Relaxed point defects in CaLaPt (Pnma)

Each is one defect in a periodic cell, named by the atoms that it adds and removes. Nearby atoms may have rearranged, and its site needn't be the most stable one. Unless it was free, the lattice is the bulk crystal's, which may come from another functional.

One La vacancy (Ca16La15Pt16), relaxed in r2SCAN:
47
Lattice="-7.5032 0 8.9879 7.5032 -9.9926 0 15.0064 -19.9852 17.9759" pbc="T T T"
Ca 3.671 -6.302 1.43
Ca 7.596 -10.719 2.544
La 4.889 -8.744 3.688
Pt 2.234 -4.054 3.739
Pt 5.997 -11.174 5.103
La 2.977 -6.443 5.514
Ca 0.301 -3.832 6.041
La 6.242 -11.17 8.056
Pt 9.444 -15.788 8.169
La -0.957 -6.355 8.186
Ca 2.372 -8.744 9.057
Pt 13.035 -18.736 9.708
Pt 5.708 -13.867 9.679
La 8.564 -13.616 9.801
Ca 11.33 -15.942 10.489
Ca 3.827 -11.538 10.489
Ca 0.092 -6.768 11.532
Ca 15.139 -21.203 12.196
Pt 2.124 -8.744 12.457
La 12.414 -18.736 12.57
Pt 17.241 -23.425 12.727
La 5.128 -13.921 12.699
Pt 5.997 -16.306 14.091
La 10.112 -16.179 14.054
La 2.609 -11.301 14.054
Pt 13.043 -21.249 14.289
Ca 0.256 -8.744 14.844
Ca 7.804 -13.655 15.028
Ca 11.29 -18.736 16.429
Ca 3.86 -13.467 16.437
La 6.242 -16.31 17.044
Pt 9.221 -16.345 17.05
Pt 1.717 -11.135 17.05
La 14.049 -21.125 17.174
Pt 13.211 -23.605 18.667
La 8.462 -18.736 18.723
Pt 20.684 -28.729 18.845
La 16.068 -23.856 18.789
Ca 11.174 -21.178 19.406
Ca 15.139 -26.262 21.184
La 12.631 -23.552 21.687
Pt 9.44 -18.736 21.672
Pt 13.043 -26.216 23.276
La 10.48 -21.037 23.49
Ca 7.478 -18.736 23.808
Ca 11.363 -24.005 25.425
Pt 9.444 -21.684 26.145
